Relaxed structures from a DFT study of interstitial H in amorphous In-Ga-Sn oxide (In:Ga:Sn = 4:1:1)

They can include metastable forms and reference structures, such as a clean host or a free molecule. Learned potentials proposed many of the starting structures, and made any amorphous part.

A periodic cell (Ga10HIn40O95Sn10, charge -1), relaxed in HSE06:
156
Lattice="12.6577 0 0 0 12.6577 0 0 0 12.6577" pbc="T T T"
O 5.416 1.842 0.012
O 2.721 3.665 0.007
Ga 3.052 11.946 0.463
O 2.702 1.083 0.569
Sn 1.101 2.402 0.604
O 0.98 7.2 0.586
In 7.109 0.687 0.764
O 1.525 10.967 0.927
O 11.295 11.094 0.892
O 12.338 1.067 0.982
O 0.008 4.093 0.958
O 10.048 7.999 1.012
O 4.028 8.624 0.998
O 6.591 6.569 1.068
O 9.113 0.091 1.237
Sn 4.003 2.679 1.187
Ga 11.82 7.354 1.261
In 7.009 4.41 1.383
In 1.949 8.907 1.424
In 9.302 10.562 1.391
O 10.097 2.656 1.567
O 4.901 4.444 1.552
In 4.512 6.554 1.639
O 7.441 9.414 1.622
O 4.36 11.442 1.613
O 7.407 2.496 1.957
In 8.258 7.466 1.977
Sn 0.009 12.047 1.985
O 12.588 8.857 2.137
O 8.668 5.306 2.328
In 5.423 9.56 2.285
O 2.065 2.977 2.381
In 1.196 5.026 2.486
In 10.608 4.303 2.589
O 11.805 6.03 2.557
O 6.615 0.062 2.733
O 2.754 6.346 2.797
O 4.506 1.727 2.883
In 9.81 1.134 2.955
Ga 4.834 12.387 3.098
O 1.577 12.593 3.165
O 2.67 9.278 3.447
O 5.134 7.766 3.513
O 9.211 10.504 3.499
O 11.473 12.653 3.589
In 6.589 2.095 3.785
Ga 12.442 8.751 3.901
O 5.481 10.764 3.984
In 2.532 1.752 4.055
O 6.352 4.241 4.102
O 8.122 7.489 4.066
O 10.953 2.551 4.209
O 10.795 8.067 4.317
In 7.496 11.44 4.317
O 8.392 0.855 4.45
O 0.431 4.697 4.379
In 2.315 11.054 4.375
In 8.042 5.397 4.546
O 0.24 10.406 4.482
O 3.781 0.046 4.637
O 10.024 4.931 4.625
In 3.057 7.532 4.564
Ga 9.274 9.075 4.745
In 11.7 6.151 4.965
O 0.806 7.594 4.967
Ga 11.857 1.04 5.149
O 3.035 3.444 5.208
In 6.281 7.873 5.317
In 4.789 4.44 5.474
O 7.581 9.573 5.46
O 0.937 1.689 5.569
O 6.087 1.815 5.78
Ga 10.279 3.332 5.808
O 4.35 6.478 5.885
Ga 11.979 10.642 6.002
In 1.102 3.815 6.133
O 10.248 10.085 6.178
O 8.464 3.396 6.343
O 7.123 6.107 6.303
In 4.98 0.153 6.392
O 2.542 11.175 6.405
O 7.017 12.044 6.376
In 8.13 1.281 6.531
O 10.472 1.472 6.481
O 12.268 12.318 6.522
O 11.583 4.294 6.681
O 2.651 8.41 6.798
O 11.416 7.201 6.868
O 1.256 5.857 6.999
Sn 0.762 7.797 7.099
O 5.404 8.836 7.052
In 1.569 0.189 7.381
O 12.522 9.554 7.446
O 3.502 1.074 7.502
O 5.162 4.032 7.452
In 6.993 10.27 7.524
In 7.181 4.482 7.725
O 8.549 8.824 7.771
Sn 3.517 9.949 7.768
O 1.782 3.519 8.149
In 4.573 7.003 8.098
Sn 10.508 9.259 8.058
O 4.949 11.359 8.052
In 10.925 5.68 8.155
In 10.859 0.292 8.274
O 8.786 0.724 8.47
In 3.707 2.893 8.502
O 8.965 5.364 8.645
O 0.115 0.988 8.689
Sn 1.386 5.346 8.934
O 2.331 11.182 8.951
In 8.179 7.301 9.064
O 10.714 10.967 9.076
O 3.345 5.683 9.171
O 0.829 7.37 9.155
O 6.29 6.46 9.284
O 3.963 8.712 9.308
O 10.435 7.722 9.358
O 7.397 3.328 9.454
O 12.159 4.811 9.469
O 7.514 10.951 9.486
In 4.115 12.455 9.764
O 5.957 0.881 9.887
O 2.721 1.282 10.015
Sn 7.942 0.15 10.22
Ga 0.926 1.144 10.317
O 4.521 3.473 10.318
H 8.235 8.7 10.312
In 8.707 4.423 10.646
In 1.474 10.569 10.74
O 10.028 0.25 10.889
Sn 6.186 2.647 10.945
O 1.403 5.564 11.037
O 12.237 9.295 11.114
O 0.337 12.198 11.105
In 3.439 4.978 11.231
O 8.551 6.477 11.202
Sn 0.642 7.515 11.219
Ga 7.517 10.072 11.177
In 11.119 11.157 11.33
O 0.382 2.523 11.383
In 4.199 8.849 11.433
O 10.299 3.546 11.491
In 10.03 8.013 11.481
O 6.226 8.797 11.54
O 3.549 11.21 11.455
O 7.947 1.725 11.61
In 12.146 4.492 11.553
In 6.468 6.615 11.556
O 2.15 8.811 11.553
O 6.898 4.387 11.9
O 11.568 6.605 11.908
O 9.333 10.001 11.904
O 7.209 11.791 11.908
O 4.408 6.593 11.995
In 10.129 1.648 12.441

A periodic cell (Ga10HIn40O95Sn10, charge +1), relaxed in r2SCAN:
156
Lattice="12.6577 0 0 0 12.6577 0 0 0 12.6577" pbc="T T T"
O 5.363 1.851 0.022
O 2.7 3.672 0.064
Ga 3.188 12.037 0.401
O 1.071 7.185 0.623
Sn 1.106 2.387 0.655
O 1.564 11.051 0.736
In 7.085 0.746 0.808
O 2.731 1.106 0.796
O 11.267 11.002 0.814
O 4.069 8.655 0.919
O 12.306 1.045 0.953
O 12.618 4.065 1.019
O 6.587 6.589 0.997
O 10.07 8.018 1.028
O 9.115 0.091 1.224
Sn 4.011 2.715 1.267
Ga 11.856 7.349 1.268
In 7.022 4.439 1.38
In 2.001 8.99 1.36
In 9.265 10.565 1.386
O 7.409 9.447 1.493
O 10.045 2.658 1.578
O 4.909 4.485 1.572
In 4.511 6.592 1.615
O 4.354 11.479 1.675
In 8.234 7.494 1.936
Sn 12.645 12.012 1.939
O 7.383 2.523 1.984
O 12.616 8.919 2.078
O 8.703 5.352 2.283
In 5.409 9.617 2.285
O 2.064 3.021 2.454
In 10.662 4.31 2.534
In 1.22 5.057 2.49
O 11.859 6.068 2.583
O 6.614 0.08 2.778
O 2.807 6.327 2.841
In 9.806 1.128 2.97
O 4.534 1.794 2.985
Ga 4.833 12.426 3.166
O 1.545 12.563 3.15
O 2.687 9.322 3.385
O 5.157 7.807 3.458
O 9.167 10.5 3.492
O 11.45 12.589 3.574
In 6.607 2.127 3.852
Ga 12.444 8.76 3.858
O 8.113 7.545 4.024
O 5.456 10.774 4.038
In 2.507 1.752 4.082
O 6.396 4.306 4.067
O 11.023 2.517 4.189
O 10.797 8.072 4.276
O 0.47 4.693 4.396
In 2.318 11.069 4.389
In 7.479 11.448 4.369
O 8.38 0.88 4.477
In 8.098 5.457 4.532
In 3.04 7.594 4.546
O 0.253 10.39 4.504
O 10.067 4.913 4.572
O 3.763 0.092 4.7
Ga 9.264 9.067 4.719
In 11.717 6.158 4.951
O 0.786 7.596 4.955
Ga 11.863 0.987 5.136
In 4.741 4.521 5.289
In 6.272 7.916 5.302
O 3.072 3.351 5.42
O 7.602 9.578 5.532
O 0.946 1.627 5.606
Ga 10.297 3.311 5.755
O 4.39 6.538 5.801
O 6.042 1.886 5.881
Ga 11.958 10.606 6.006
O 8.469 3.402 6.24
In 1.035 3.769 6.159
O 10.219 10.043 6.176
O 7.284 6.226 6.35
O 2.587 11.195 6.421
O 6.983 12.075 6.406
In 4.936 0.192 6.484
O 10.472 1.47 6.463
O 12.238 12.283 6.544
In 8.117 1.289 6.555
O 11.574 4.285 6.667
O 2.632 8.4 6.747
O 11.355 7.236 6.899
O 1.207 5.849 7.029
Sn 0.75 7.802 7.112
O 5.378 8.824 7.068
O 5.181 4.335 7.317
In 1.549 0.126 7.431
O 12.516 9.557 7.478
In 7.222 4.457 7.616
In 6.937 10.304 7.579
Sn 3.525 9.899 7.782
O 3.519 1.073 7.857
In 4.574 6.91 8.036
O 8.47 8.893 7.983
Sn 10.482 9.2 8.035
O 4.961 11.33 8.072
In 10.846 0.287 8.247
In 3.765 3.169 8.219
O 1.722 3.447 8.175
In 10.937 5.652 8.155
O 8.773 0.739 8.466
O 8.986 5.262 8.627
O 0.11 1.014 8.703
In 8.134 7.175 8.938
O 2.343 11.143 8.941
Sn 1.339 5.293 8.957
O 10.646 10.934 9.036
O 3.34 5.535 9.104
O 0.764 7.348 9.208
O 6.257 6.386 9.258
O 3.891 8.579 9.284
O 7.276 3.325 9.387
O 10.375 7.722 9.414
O 12.119 4.754 9.499
O 7.493 10.955 9.569
In 4.107 12.514 9.731
O 5.946 0.873 9.862
Sn 7.901 0.196 10.218
O 4.324 3.243 10.254
Ga 0.716 1.052 10.417
In 8.637 4.358 10.605
O 2.428 0.518 10.75
O 9.936 0.305 10.856
Sn 6.096 2.637 10.921
In 1.669 10.915 10.905
O 0.01 12.071 11.017
O 1.416 5.505 11.051
O 8.471 6.55 11.054
In 3.445 4.884 11.212
In 10.857 11.129 11.185
Sn 0.732 7.452 11.266
O 6.288 8.732 11.267
Ga 7.367 10.182 11.292
O 0.355 2.519 11.423
In 4.186 8.859 11.369
O 10.234 3.57 11.528
In 6.395 6.572 11.494
In 10.021 7.899 11.536
O 2.052 8.942 11.514
O 11.995 9.175 11.546
O 3.823 11.092 11.505
O 7.895 1.792 11.601
In 12.109 4.46 11.591
O 9.178 9.868 11.767
O 6.821 4.399 11.855
O 4.333 6.583 11.943
O 11.62 6.55 11.977
O 7.16 11.87 11.981
In 10.105 1.648 12.458
H 12.081 9.529 12.465

A periodic cell (Ga10HIn40O95Sn10, charge +1), relaxed in HSE06:
156
Lattice="12.6577 0 0 0 12.6577 0 0 0 12.6577" pbc="T T T"
O 5.394 1.896 0.03
O 2.736 3.664 0.049
Ga 3.177 12.02 0.419
Sn 1.135 2.397 0.628
O 1.057 7.23 0.594
In 7.077 0.757 0.814
O 2.754 1.107 0.759
O 1.56 11.038 0.762
O 11.259 11.018 0.839
O 12.361 1.053 0.941
O 4.049 8.649 0.933
O 0.013 4.074 0.99
O 6.585 6.595 1.005
O 10.069 7.967 1.013
O 9.099 0.104 1.236
Sn 4.021 2.717 1.265
Ga 11.862 7.332 1.262
In 7.007 4.439 1.374
In 1.987 8.989 1.386
In 9.254 10.596 1.399
O 7.422 9.447 1.509
O 10.085 2.648 1.581
O 4.91 4.489 1.593
In 4.504 6.59 1.622
O 4.356 11.459 1.673
In 8.238 7.493 1.931
Sn 12.655 12.037 1.926
O 7.391 2.535 1.989
O 12.608 8.889 2.098
O 8.679 5.339 2.298
In 5.417 9.601 2.278
O 2.078 3.007 2.438
In 1.216 5.021 2.518
In 10.624 4.309 2.555
O 11.844 6.034 2.566
O 6.609 0.088 2.772
O 2.783 6.328 2.83
In 9.807 1.122 2.972
O 4.533 1.782 2.967
Ga 4.838 12.41 3.156
O 1.546 12.551 3.151
O 2.661 9.313 3.411
O 5.144 7.805 3.465
O 9.154 10.5 3.499
O 11.462 12.601 3.554
In 6.6 2.119 3.844
Ga 12.438 8.758 3.873
O 8.105 7.538 4.011
O 5.481 10.764 4.01
In 2.519 1.745 4.072
O 6.394 4.283 4.111
O 11.001 2.509 4.187
O 10.79 8.073 4.292
O 0.454 4.697 4.411
In 2.293 11.065 4.396
In 7.474 11.442 4.37
O 8.376 0.866 4.468
In 8.084 5.462 4.517
In 3.022 7.579 4.549
O 0.241 10.377 4.533
O 10.05 4.907 4.597
O 3.768 0.078 4.681
Ga 9.253 9.063 4.722
In 11.704 6.159 4.934
O 0.778 7.589 4.961
Ga 11.874 0.979 5.124
In 4.739 4.526 5.317
In 6.263 7.912 5.3
O 3.064 3.37 5.368
O 7.595 9.557 5.531
O 0.95 1.629 5.585
Ga 10.286 3.275 5.755
O 4.369 6.537 5.819
O 6.053 1.831 5.858
Ga 11.95 10.594 6.031
In 1.048 3.761 6.158
O 10.21 10.036 6.195
O 8.479 3.36 6.288
O 7.263 6.205 6.327
O 10.463 1.417 6.436
O 2.603 11.21 6.412
O 6.975 12.048 6.405
In 4.923 0.176 6.468
In 8.107 1.258 6.548
O 12.261 12.272 6.542
O 11.585 4.183 6.684
O 2.592 8.417 6.762
O 11.371 7.152 6.881
O 1.207 5.837 7.034
Sn 0.725 7.778 7.114
O 5.358 8.834 7.052
O 5.206 4.262 7.315
In 1.554 0.115 7.445
O 12.467 9.515 7.489
In 7.236 4.453 7.613
In 6.913 10.299 7.582
O 3.526 1.073 7.845
Sn 3.507 9.903 7.776
O 8.447 8.914 8.005
In 10.955 5.569 8.112
In 4.582 6.951 8.06
Sn 10.447 9.251 8.069
O 4.942 11.333 8.069
In 10.845 0.294 8.223
In 3.78 3.156 8.25
O 1.758 3.468 8.169
O 8.773 0.738 8.47
O 9.002 5.282 8.622
O 0.103 0.999 8.699
In 8.163 7.183 8.941
O 2.325 11.137 8.916
Sn 1.365 5.306 8.954
O 3.358 5.56 9.103
O 10.643 10.972 9.052
O 0.778 7.346 9.202
O 6.273 6.437 9.258
O 3.915 8.614 9.285
O 7.29 3.367 9.408
O 10.358 7.773 9.413
O 12.149 4.775 9.498
O 7.474 10.97 9.576
In 4.119 12.522 9.722
O 5.95 0.891 9.885
Sn 7.899 0.2 10.221
O 4.356 3.279 10.261
Ga 0.71 1.051 10.412
In 8.643 4.404 10.609
O 2.427 0.52 10.689
O 9.915 0.306 10.893
Sn 6.116 2.661 10.926
In 1.68 10.923 10.877
O 1.438 5.524 11.04
O 0.024 12.065 11.022
O 8.473 6.578 11.05
In 3.452 4.903 11.212
Sn 0.732 7.462 11.248
In 10.863 11.152 11.212
O 6.27 8.761 11.311
Ga 7.37 10.198 11.299
O 0.384 2.531 11.405
In 4.173 8.87 11.38
O 10.236 3.597 11.516
In 6.404 6.604 11.502
In 10.036 7.914 11.534
O 2.046 8.954 11.472
O 11.986 9.184 11.547
O 3.802 11.104 11.503
O 7.896 1.799 11.602
In 12.127 4.463 11.582
O 9.181 9.881 11.779
O 6.841 4.422 11.862
O 4.351 6.585 11.947
O 11.634 6.554 11.944
O 7.164 11.888 11.982
In 10.038 1.69 12.445
H 12.086 9.524 12.462

A periodic cell (Ga10HIn40O95Sn10, charge +1), relaxed in r2SCAN:
156
Lattice="12.6577 0 0 0 12.6577 0 0 0 12.6577" pbc="T T T"
O 5.412 1.88 0.044
O 2.64 3.659 0.021
Ga 3.039 11.956 0.503
O 2.671 1.082 0.603
O 1.002 7.202 0.621
Sn 1.042 2.37 0.669
In 7.105 0.732 0.793
O 1.466 10.984 0.911
O 11.091 11.192 0.884
O 12.622 4.092 1.017
O 6.56 6.538 1.006
O 9.995 8.012 1.049
O 4.044 8.662 0.956
H 10.034 12.249 0.999
O 12.286 1.026 1.077
O 9.254 0.217 1.203
Sn 3.96 2.683 1.206
Ga 11.825 7.388 1.251
In 6.999 4.389 1.376
In 1.952 8.928 1.415
In 9.365 10.077 1.429
O 4.882 4.444 1.533
O 10.114 2.724 1.552
In 4.508 6.568 1.618
O 7.378 9.316 1.592
O 4.318 11.446 1.682
O 7.47 2.49 1.993
In 8.167 7.363 2.035
O 12.527 8.964 2.093
Sn 12.638 11.99 2.056
O 8.661 5.299 2.318
In 5.37 9.575 2.337
O 2.065 2.973 2.412
In 10.646 4.389 2.519
In 1.219 5.051 2.477
O 11.846 6.11 2.576
O 6.654 0.036 2.727
O 2.773 6.367 2.8
O 4.535 1.737 2.908
In 9.863 1.246 2.991
Ga 4.862 12.411 3.136
O 1.576 12.585 3.188
O 2.713 9.293 3.418
O 5.149 7.763 3.507
O 9.208 10.414 3.49
O 11.425 12.595 3.632
In 6.61 2.111 3.816
Ga 12.432 8.754 3.873
O 5.498 10.777 4.039
In 2.52 1.728 4.074
O 6.365 4.29 4.116
O 8.104 7.445 4.132
O 11.063 2.534 4.235
O 10.79 8.053 4.289
In 7.533 11.422 4.333
O 8.415 0.854 4.442
O 0.461 4.697 4.371
In 2.345 11.051 4.392
O 0.242 10.411 4.468
O 10.07 4.915 4.577
In 3.07 7.541 4.571
O 3.797 0.059 4.68
In 8.077 5.361 4.671
Ga 9.271 9.022 4.782
O 0.818 7.615 4.944
In 11.731 6.152 4.96
Ga 11.863 1.002 5.184
O 3.016 3.4 5.249
In 4.748 4.418 5.436
In 6.27 7.878 5.351
O 7.609 9.555 5.538
O 0.952 1.636 5.627
O 6.103 1.872 5.824
Ga 10.32 3.338 5.786
O 4.423 6.482 5.866
Ga 11.975 10.621 6
In 1.08 3.796 6.14
O 8.462 3.434 6.225
O 10.239 10.04 6.201
In 5 0.187 6.432
O 2.52 11.168 6.429
O 7.036 12.065 6.383
In 8.169 1.28 6.526
O 10.455 1.496 6.5
O 7.281 6.215 6.506
O 12.22 12.296 6.556
O 11.604 4.311 6.673
O 2.682 8.382 6.791
O 11.407 7.227 6.853
O 1.267 5.863 6.995
Sn 0.771 7.808 7.095
O 5.392 8.837 7.093
In 1.555 0.202 7.397
O 5.117 4.079 7.439
O 12.548 9.574 7.467
O 3.537 1.048 7.638
In 6.947 10.325 7.591
In 7.151 4.361 7.687
Sn 3.523 9.954 7.779
O 8.493 8.959 8.04
In 4.511 6.977 8.084
Sn 10.521 9.24 8.076
O 4.974 11.359 8.075
O 1.732 3.489 8.163
In 10.946 5.689 8.156
In 10.85 0.298 8.295
O 8.778 0.731 8.479
In 3.681 2.948 8.523
O 8.987 5.241 8.579
O 0.097 1.013 8.707
In 8.072 7.136 8.739
Sn 1.354 5.333 8.94
O 2.345 11.232 8.967
O 10.713 10.954 9.096
O 3.316 5.634 9.178
O 0.786 7.368 9.169
O 6.214 6.412 9.27
O 10.384 7.649 9.299
O 3.884 8.691 9.324
O 7.394 3.283 9.443
O 12.138 4.779 9.491
O 7.503 10.975 9.589
In 4.08 12.528 9.753
O 5.951 0.894 9.913
O 2.663 1.333 10.133
Sn 7.94 0.199 10.245
O 4.517 3.493 10.343
Ga 0.868 1.156 10.354
In 8.682 4.487 10.588
In 1.52 10.65 10.782
O 10.019 0.272 10.903
Sn 6.181 2.665 10.966
O 8.47 6.65 10.967
O 1.377 5.57 11.064
O 0.262 12.181 11.117
Sn 0.635 7.52 11.239
O 12.049 9.186 11.222
In 3.409 4.974 11.264
O 6.277 8.782 11.338
Ga 7.414 10.185 11.293
In 11.051 11.119 11.265
In 10.076 7.962 11.408
In 4.194 8.864 11.418
O 0.188 2.448 11.475
O 10.254 3.689 11.524
In 6.427 6.604 11.488
O 3.561 11.229 11.492
O 7.958 1.767 11.649
In 12.156 4.506 11.588
O 2.098 8.863 11.572
O 9.216 9.873 11.794
O 6.924 4.427 11.876
O 4.367 6.632 11.973
O 11.553 6.577 12.002
O 7.198 11.863 12.008
In 10.198 1.781 12.373

A periodic cell (Ga10HIn40O95Sn10, charge +1), relaxed in HSE06:
156
Lattice="12.6577 0 0 0 12.6577 0 0 0 12.6577" pbc="T T T"
O 2.688 3.663 0.021
O 5.432 1.923 0.055
Ga 3.045 11.965 0.505
O 2.695 1.094 0.606
Sn 1.077 2.389 0.646
O 0.989 7.268 0.586
In 7.102 0.752 0.798
O 1.467 10.998 0.927
O 11.079 11.207 0.896
O 12.334 1.044 1.048
O 0.019 4.106 0.987
O 6.54 6.546 1.005
O 4.013 8.657 0.958
H 9.992 12.273 1.003
O 9.992 7.991 1.054
O 9.26 0.276 1.205
Sn 3.975 2.693 1.222
Ga 11.833 7.385 1.245
In 6.979 4.395 1.359
In 1.933 8.95 1.435
In 9.397 10.04 1.436
O 10.158 2.736 1.569
O 4.884 4.451 1.581
In 4.488 6.567 1.617
O 7.392 9.31 1.598
O 4.321 11.438 1.674
O 7.468 2.513 1.999
In 8.146 7.361 2.032
Sn 12.643 12.027 2.033
O 12.516 8.946 2.119
O 8.631 5.306 2.3
In 5.378 9.563 2.311
O 2.078 2.966 2.41
In 10.592 4.432 2.499
In 1.216 5.015 2.509
O 11.845 6.089 2.558
O 6.654 0.058 2.724
O 2.753 6.359 2.795
O 4.538 1.734 2.909
In 9.885 1.257 3.004
Ga 4.872 12.396 3.127
O 1.567 12.581 3.2
O 2.682 9.294 3.434
O 5.13 7.772 3.504
O 9.201 10.392 3.488
O 11.446 12.601 3.61
In 6.615 2.107 3.816
Ga 12.42 8.742 3.895
O 5.535 10.766 3.997
In 2.535 1.721 4.073
O 8.081 7.423 4.124
O 6.369 4.272 4.175
O 11.073 2.505 4.266
O 10.781 8.032 4.306
In 7.54 11.411 4.323
O 8.429 0.836 4.43
O 0.459 4.699 4.393
In 2.31 11.051 4.399
O 0.229 10.385 4.512
O 10.056 4.894 4.566
In 3.053 7.54 4.562
O 3.808 0.038 4.664
In 8.071 5.361 4.679
Ga 9.266 9.009 4.787
In 11.72 6.131 4.965
O 0.812 7.602 4.953
Ga 11.879 0.985 5.187
O 3.017 3.408 5.234
In 6.259 7.88 5.342
In 4.732 4.442 5.448
O 7.61 9.53 5.538
O 0.968 1.63 5.63
O 6.136 1.818 5.812
Ga 10.322 3.308 5.793
O 4.409 6.497 5.867
Ga 11.971 10.604 6.038
In 1.086 3.791 6.149
O 8.476 3.398 6.244
O 10.236 10.015 6.221
In 5.003 0.175 6.415
O 2.526 11.181 6.423
O 7.042 12.033 6.374
In 8.18 1.241 6.517
O 10.45 1.456 6.505
O 7.28 6.2 6.511
O 12.235 12.285 6.556
O 11.6 4.276 6.679
O 11.423 7.168 6.842
O 2.652 8.4 6.802
O 1.271 5.857 7.005
Sn 0.755 7.79 7.097
O 5.378 8.849 7.074
In 1.569 0.209 7.396
O 5.144 4.041 7.423
O 12.511 9.536 7.492
O 3.549 1.055 7.612
In 6.936 10.319 7.596
In 7.171 4.334 7.669
Sn 3.516 9.961 7.766
In 4.518 7.012 8.097
O 8.47 8.968 8.072
Sn 10.491 9.261 8.105
O 4.967 11.364 8.058
O 1.763 3.51 8.162
In 10.954 5.66 8.152
In 10.851 0.3 8.291
O 8.777 0.725 8.491
In 3.696 2.939 8.508
O 8.994 5.242 8.584
O 0.099 0.997 8.701
In 8.078 7.124 8.725
Sn 1.371 5.346 8.942
O 2.36 11.237 8.947
O 10.702 10.972 9.102
O 3.326 5.662 9.173
O 0.781 7.364 9.166
O 6.213 6.475 9.283
O 10.368 7.653 9.278
O 3.906 8.721 9.315
O 7.385 3.316 9.456
O 12.161 4.791 9.488
O 7.477 10.986 9.605
In 4.097 12.527 9.741
O 5.956 0.899 9.938
O 2.663 1.297 10.1
Sn 7.941 0.199 10.255
Ga 0.87 1.153 10.343
O 4.51 3.487 10.33
In 8.678 4.503 10.595
In 1.556 10.687 10.76
O 10.001 0.268 10.938
Sn 6.177 2.679 10.961
O 8.468 6.654 10.966
O 1.389 5.591 11.057
O 0.258 12.167 11.095
In 3.413 4.978 11.248
Sn 0.619 7.537 11.223
O 11.992 9.165 11.226
Ga 7.407 10.197 11.311
In 11.047 11.122 11.278
In 10.078 7.957 11.4
In 4.172 8.842 11.417
O 6.251 8.808 11.383
O 0.252 2.474 11.452
O 10.259 3.693 11.509
In 6.43 6.634 11.49
O 2.08 8.886 11.51
O 3.558 11.253 11.488
O 7.95 1.78 11.644
In 12.171 4.507 11.577
O 9.207 9.86 11.804
O 6.919 4.44 11.873
O 4.371 6.625 11.97
O 11.556 6.569 11.989
O 7.216 11.883 12.02
In 10.136 1.807 12.378

A periodic cell (Ga10HIn40O95Sn10, charge +1), relaxed in r2SCAN:
156
Lattice="12.6577 0 0 0 12.6577 0 0 0 12.6577" pbc="T T T"
O 5.381 1.904 0.063
O 2.693 3.694 0.087
Ga 3.151 12.041 0.407
O 1.158 7.182 0.521
Sn 1.101 2.362 0.676
O 2.74 1.121 0.799
O 1.518 11.071 0.759
In 7.099 0.881 0.85
O 4.051 8.659 0.9
O 11.087 10.96 0.924
O 12.278 1.016 0.975
O 12.647 4.064 1.013
O 6.581 6.622 0.964
O 10.177 8.032 1.067
Ga 12.027 7.263 1.166
H 10.489 8.953 1.202
O 9.122 0.282 1.297
Sn 4.008 2.746 1.295
In 1.983 9.019 1.3
In 8.942 10.858 1.314
In 7.034 4.499 1.366
O 7.327 9.462 1.489
O 10.087 2.709 1.607
O 4.923 4.508 1.611
In 4.498 6.607 1.567
O 4.311 11.506 1.704
In 8.17 7.57 1.95
O 12.63 8.867 2.035
Sn 12.565 11.965 1.977
O 7.412 2.621 2.065
O 8.729 5.475 2.208
In 5.312 9.641 2.314
In 10.632 4.427 2.426
O 2.077 2.996 2.468
In 1.258 5.015 2.509
O 11.917 6.083 2.563
O 6.636 0.103 2.771
O 2.827 6.311 2.839
In 9.842 1.214 3.048
O 4.562 1.824 3.006
Ga 4.853 12.469 3.165
O 1.494 12.571 3.164
O 2.736 9.35 3.335
O 9.082 10.502 3.435
O 5.157 7.822 3.457
O 11.412 12.549 3.621
Ga 12.425 8.723 3.812
In 6.631 2.173 3.916
O 8.082 7.546 4.042
In 2.495 1.731 4.096
O 6.428 4.364 4.149
O 5.461 10.812 4.056
O 10.764 8.072 4.226
O 11.104 2.455 4.271
O 0.479 4.65 4.387
In 2.316 11.073 4.365
In 7.473 11.466 4.409
O 8.377 0.892 4.514
O 10.075 4.86 4.51
In 3.055 7.615 4.515
O 0.248 10.354 4.461
In 8.134 5.49 4.594
O 3.768 0.105 4.698
Ga 9.26 9.096 4.699
In 11.732 6.119 4.901
O 0.806 7.574 4.883
Ga 11.877 0.93 5.193
In 4.703 4.547 5.277
In 6.266 7.947 5.312
O 3.069 3.345 5.406
O 7.616 9.58 5.564
O 0.973 1.583 5.657
Ga 10.319 3.265 5.766
O 4.436 6.567 5.794
O 6.069 1.885 5.934
Ga 11.972 10.569 5.981
O 8.486 3.373 6.212
In 1.036 3.741 6.164
O 10.22 10.032 6.168
O 2.597 11.201 6.399
O 6.994 12.075 6.449
In 4.936 0.194 6.49
O 10.458 1.413 6.524
O 7.399 6.287 6.479
In 8.159 1.252 6.614
O 12.254 12.232 6.567
O 11.59 4.232 6.665
O 2.626 8.415 6.68
O 11.42 7.133 6.775
O 1.299 5.809 6.977
Sn 0.758 7.752 7.042
O 5.38 8.834 7.08
O 5.187 4.339 7.298
In 1.567 0.128 7.436
O 12.501 9.5 7.442
In 7.222 4.362 7.6
In 6.919 10.322 7.637
Sn 3.512 9.894 7.759
O 3.548 1.079 7.881
In 4.571 6.902 8.038
In 10.939 5.629 8.114
O 8.455 8.978 8.112
Sn 10.479 9.231 8.051
O 4.951 11.327 8.077
In 3.775 3.184 8.241
O 1.727 3.418 8.184
In 10.86 0.238 8.308
O 8.796 0.72 8.554
O 8.998 5.152 8.591
O 0.119 0.99 8.72
In 8.112 7.083 8.69
Sn 1.349 5.284 8.926
O 2.343 11.148 8.921
O 3.358 5.496 9.089
O 0.803 7.319 9.114
O 10.653 10.913 9.093
O 6.252 6.385 9.241
O 10.355 7.572 9.197
O 3.858 8.566 9.258
O 7.277 3.285 9.395
O 12.126 4.751 9.476
O 7.422 10.988 9.662
In 4.123 12.505 9.749
O 5.976 0.806 10.008
Sn 7.975 0.163 10.33
O 4.333 3.237 10.276
Ga 0.723 1.03 10.431
In 8.67 4.345 10.594
O 2.437 0.51 10.758
Sn 6.109 2.632 10.933
In 1.662 10.908 10.878
O 9.976 0.182 10.986
O 1.405 5.541 11.01
O 8.51 6.533 10.979
O 0.017 12.063 11.062
In 3.423 4.893 11.213
Sn 0.683 7.527 11.166
O 11.925 9.006 11.228
In 10.1 7.851 11.343
O 6.259 8.724 11.267
Ga 7.387 10.125 11.322
In 10.959 10.959 11.315
O 0.346 2.484 11.449
In 6.438 6.583 11.439
In 4.176 8.845 11.351
O 10.267 3.532 11.518
O 2.058 8.964 11.484
O 3.816 11.092 11.525
O 7.915 1.787 11.641
In 12.146 4.445 11.563
O 6.854 4.402 11.85
O 9.175 9.734 11.775
O 4.363 6.574 11.918
O 11.598 6.482 12.033
O 7.382 11.767 12.213
In 10.222 1.631 12.499
